Relaxed structures from a DFT study of C2H6 adsorbed on bare Ni(111)

They can include metastable forms and reference structures, such as a clean host or a free molecule. Learned potentials proposed many of the starting structures, and made any amorphous part.

A slab (C2H6Ni64, net moment 50.4 μB), relaxed in r2SCAN+rVV10 with the first 32 atoms held:
72
Lattice="9.8011 0 0 -4.9006 8.488 0 0 0 27" pbc="T T F"
Ni 0 1.415 5
Ni 2.45 1.415 5
Ni 4.901 1.415 5
Ni 7.351 1.415 5
Ni -1.225 3.537 5
Ni 1.225 3.537 5
Ni 3.675 3.537 5
Ni 6.126 3.537 5
Ni -2.45 5.659 5
Ni 0 5.659 5
Ni 2.45 5.659 5
Ni 4.901 5.659 5
Ni -3.675 7.781 5
Ni -1.225 7.781 5
Ni 1.225 7.781 5
Ni 3.675 7.781 5
Ni 1.225 0.707 7.001
Ni 3.675 0.707 7.001
Ni 6.126 0.707 7.001
Ni 8.576 0.707 7.001
Ni 0 2.829 7.001
Ni 2.45 2.829 7.001
Ni 4.901 2.829 7.001
Ni 7.351 2.829 7.001
Ni -1.225 4.951 7.001
Ni 1.225 4.951 7.001
Ni 3.675 4.951 7.001
Ni 6.126 4.951 7.001
Ni -2.45 7.073 7.001
Ni 0 7.073 7.001
Ni 2.45 7.073 7.001
Ni 4.901 7.073 7.001
Ni -1.212 2.114 8.989
Ni 1.238 2.114 8.99
Ni 3.688 2.114 8.991
Ni 6.139 2.114 8.992
Ni -2.437 4.236 8.992
Ni 0.013 4.237 8.994
Ni 2.463 4.236 8.991
Ni 4.913 4.236 8.992
Ni -3.663 6.359 8.991
Ni -1.211 6.358 8.995
Ni 1.237 6.359 8.999
Ni 3.689 6.359 8.99
Ni -4.888 8.481 8.99
Ni -2.438 8.481 8.99
Ni 0.014 8.48 8.996
Ni 2.463 8.48 8.995
Ni 0.02 1.403 10.977
Ni 2.47 1.403 10.977
Ni 4.919 1.407 10.976
Ni 7.373 1.407 10.976
Ni -1.207 3.522 10.976
Ni 1.248 3.522 10.976
Ni 3.696 3.524 10.978
Ni 6.145 3.525 10.978
Ni -2.434 5.646 10.976
Ni 0.018 5.643 10.99
Ni 2.478 5.643 10.972
Ni 4.922 5.647 10.978
Ni -3.655 7.769 10.977
Ni -1.211 7.772 10.972
Ni 1.247 7.773 10.993
Ni 3.7 7.768 10.974
H 0.203 5.512 13.323
H 1.075 7.919 13.299
H 2.215 6.816 14.076
C 0.139 6.175 14.201
H -0.864 6.606 14.208
C 1.214 7.245 14.16
H 0.242 5.534 15.079
H 1.189 7.877 15.05

A slab (C2H6Ni64, net moment 50.4 μB), relaxed in r2SCAN+rVV10 with the first 32 atoms held:
72
Lattice="9.8011 0 0 -4.9006 8.488 0 0 0 27" pbc="T T F"
Ni 0 1.415 5
Ni 2.45 1.415 5
Ni 4.901 1.415 5
Ni 7.351 1.415 5
Ni -1.225 3.537 5
Ni 1.225 3.537 5
Ni 3.675 3.537 5
Ni 6.126 3.537 5
Ni -2.45 5.659 5
Ni 0 5.659 5
Ni 2.45 5.659 5
Ni 4.901 5.659 5
Ni -3.675 7.781 5
Ni -1.225 7.781 5
Ni 1.225 7.781 5
Ni 3.675 7.781 5
Ni 1.225 0.707 7.001
Ni 3.675 0.707 7.001
Ni 6.126 0.707 7.001
Ni 8.576 0.707 7.001
Ni 0 2.829 7.001
Ni 2.45 2.829 7.001
Ni 4.901 2.829 7.001
Ni 7.351 2.829 7.001
Ni -1.225 4.951 7.001
Ni 1.225 4.951 7.001
Ni 3.675 4.951 7.001
Ni 6.126 4.951 7.001
Ni -2.45 7.073 7.001
Ni 0 7.073 7.001
Ni 2.45 7.073 7.001
Ni 4.901 7.073 7.001
Ni -1.212 2.114 8.99
Ni 1.238 2.113 8.99
Ni 3.688 2.114 8.991
Ni 6.139 2.114 8.992
Ni -2.437 4.236 8.992
Ni 0.013 4.236 8.994
Ni 2.463 4.236 8.991
Ni 4.914 4.236 8.992
Ni -3.663 6.359 8.991
Ni -1.211 6.357 8.995
Ni 1.237 6.358 8.998
Ni 3.689 6.359 8.99
Ni -4.887 8.481 8.99
Ni -2.438 8.481 8.99
Ni 0.015 8.479 8.996
Ni 2.463 8.48 8.994
Ni 0.021 1.402 10.977
Ni 2.471 1.402 10.978
Ni 4.92 1.405 10.978
Ni 7.373 1.405 10.976
Ni -1.207 3.521 10.976
Ni 1.248 3.521 10.975
Ni 3.697 3.523 10.979
Ni 6.146 3.524 10.979
Ni -2.434 5.646 10.976
Ni 0.017 5.642 10.99
Ni 2.478 5.642 10.971
Ni 4.922 5.646 10.977
Ni -3.655 7.769 10.977
Ni -1.21 7.772 10.974
Ni 1.247 7.772 10.992
Ni 3.701 7.769 10.973
H 0.072 5.489 13.27
H 1.169 7.788 13.368
H 2.32 6.517 13.802
C 1.39 7.004 14.11
C 0.246 6.014 14.224
H -0.691 6.504 14.493
H 0.455 5.241 14.966
H 1.579 7.516 15.057

A slab (C2H6Ni64, net moment 39.7 μB), relaxed in rev-vdW-DF2 with the first 32 atoms held:
72
Lattice="9.8913 0 0 -4.9457 8.5661 0 0 0 27.2484" pbc="T T F"
Ni 0 1.428 5.046
Ni 2.472 1.428 5.046
Ni 4.946 1.428 5.046
Ni 7.419 1.428 5.046
Ni -1.236 3.57 5.046
Ni 1.236 3.57 5.046
Ni 3.709 3.57 5.046
Ni 6.182 3.57 5.046
Ni -2.473 5.711 5.046
Ni 0 5.711 5.046
Ni 2.473 5.711 5.046
Ni 4.946 5.711 5.046
Ni -3.709 7.853 5.046
Ni -1.236 7.853 5.046
Ni 1.236 7.853 5.046
Ni 3.709 7.853 5.046
Ni 1.236 0.714 7.065
Ni 3.709 0.714 7.065
Ni 6.182 0.714 7.065
Ni 8.655 0.714 7.065
Ni 0 2.855 7.065
Ni 2.472 2.855 7.065
Ni 4.946 2.855 7.065
Ni 7.419 2.855 7.065
Ni -1.236 4.997 7.065
Ni 1.236 4.997 7.065
Ni 3.709 4.997 7.065
Ni 6.182 4.997 7.065
Ni -2.473 7.138 7.065
Ni 0 7.138 7.065
Ni 2.473 7.138 7.065
Ni 4.946 7.138 7.065
Ni -1.232 2.139 9.078
Ni 1.24 2.139 9.078
Ni 3.713 2.139 9.079
Ni 6.186 2.139 9.079
Ni -2.469 4.28 9.079
Ni 0.004 4.281 9.079
Ni 2.476 4.28 9.078
Ni 4.949 4.28 9.079
Ni -3.706 6.422 9.078
Ni -1.232 6.421 9.079
Ni 1.239 6.422 9.081
Ni 3.713 6.422 9.077
Ni -4.942 8.564 9.078
Ni -2.47 8.564 9.077
Ni 0.004 8.563 9.079
Ni 2.476 8.563 9.079
Ni 0.003 1.425 11.076
Ni 2.476 1.425 11.077
Ni 4.948 1.427 11.076
Ni 7.422 1.427 11.075
Ni -1.235 3.565 11.075
Ni 1.241 3.565 11.075
Ni 3.713 3.566 11.077
Ni 6.185 3.567 11.077
Ni -2.472 5.708 11.075
Ni 0.001 5.705 11.082
Ni 2.48 5.706 11.071
Ni 4.949 5.708 11.077
Ni -3.706 7.85 11.077
Ni 3.714 7.849 11.074
Ni -1.236 7.852 11.071
Ni 1.24 7.853 11.081
H 0.118 5.574 13.52
H 1.127 7.916 13.574
C 0.086 6.2 14.434
H 2.2 6.75 14.376
C 1.211 7.228 14.437
H -0.905 6.678 14.463
H 0.158 5.514 15.291
H 1.19 7.851 15.344

A slab (C2H6Ni64, net moment 39.7 μB), relaxed in vdW-DF2 with the first 32 atoms held:
72
Lattice="10.2343 0 0 -5.1172 8.8632 0 0 0 28.1934" pbc="T T F"
Ni 0 1.478 5.221
Ni 2.558 1.478 5.221
Ni 5.118 1.478 5.221
Ni 7.676 1.478 5.221
Ni -1.279 3.693 5.221
Ni 1.279 3.693 5.221
Ni 3.837 3.693 5.221
Ni 6.397 3.693 5.221
Ni -2.558 5.909 5.221
Ni 0 5.909 5.221
Ni 2.558 5.909 5.221
Ni 5.118 5.909 5.221
Ni -3.837 8.125 5.221
Ni -1.279 8.125 5.221
Ni 1.279 8.125 5.221
Ni 3.837 8.125 5.221
Ni 1.279 0.738 7.31
Ni 3.837 0.738 7.31
Ni 6.397 0.738 7.31
Ni 8.955 0.738 7.31
Ni 0 2.954 7.31
Ni 2.558 2.954 7.31
Ni 5.118 2.954 7.31
Ni 7.676 2.954 7.31
Ni -1.279 5.17 7.31
Ni 1.279 5.17 7.31
Ni 3.837 5.17 7.31
Ni 6.397 5.17 7.31
Ni -2.558 7.386 7.31
Ni 0 7.386 7.31
Ni 2.558 7.386 7.31
Ni 5.118 7.386 7.31
Ni 0 0 9.393
Ni 2.557 0 9.392
Ni 5.117 0 9.393
Ni 7.675 0 9.393
Ni -1.28 2.216 9.393
Ni 1.278 2.216 9.393
Ni 3.837 2.216 9.393
Ni 6.396 2.216 9.393
Ni -2.559 4.431 9.393
Ni 0 4.431 9.393
Ni 2.558 4.431 9.392
Ni 5.117 4.432 9.394
Ni -3.839 6.648 9.393
Ni -1.28 6.647 9.393
Ni 1.278 6.647 9.393
Ni 3.837 6.648 9.392
Ni -0.003 1.479 11.462
Ni 2.555 1.479 11.462
Ni 5.113 1.48 11.461
Ni 7.673 1.48 11.46
Ni -1.283 3.694 11.461
Ni 1.277 3.694 11.461
Ni 3.835 3.695 11.462
Ni 6.393 3.695 11.462
Ni -2.563 5.91 11.46
Ni -0.004 5.909 11.461
Ni 2.558 5.909 11.458
Ni 5.114 5.91 11.462
Ni -3.841 8.126 11.462
Ni -1.284 8.127 11.457
Ni 1.277 8.129 11.46
Ni 3.836 8.126 11.46
H 0.049 5.901 14.246
H 1.179 8.188 14.279
C 0.059 6.523 15.148
H 2.198 6.975 15.058
C 1.244 7.504 15.132
H -0.896 7.052 15.192
H 0.111 5.851 16.008
H 1.268 8.113 16.039
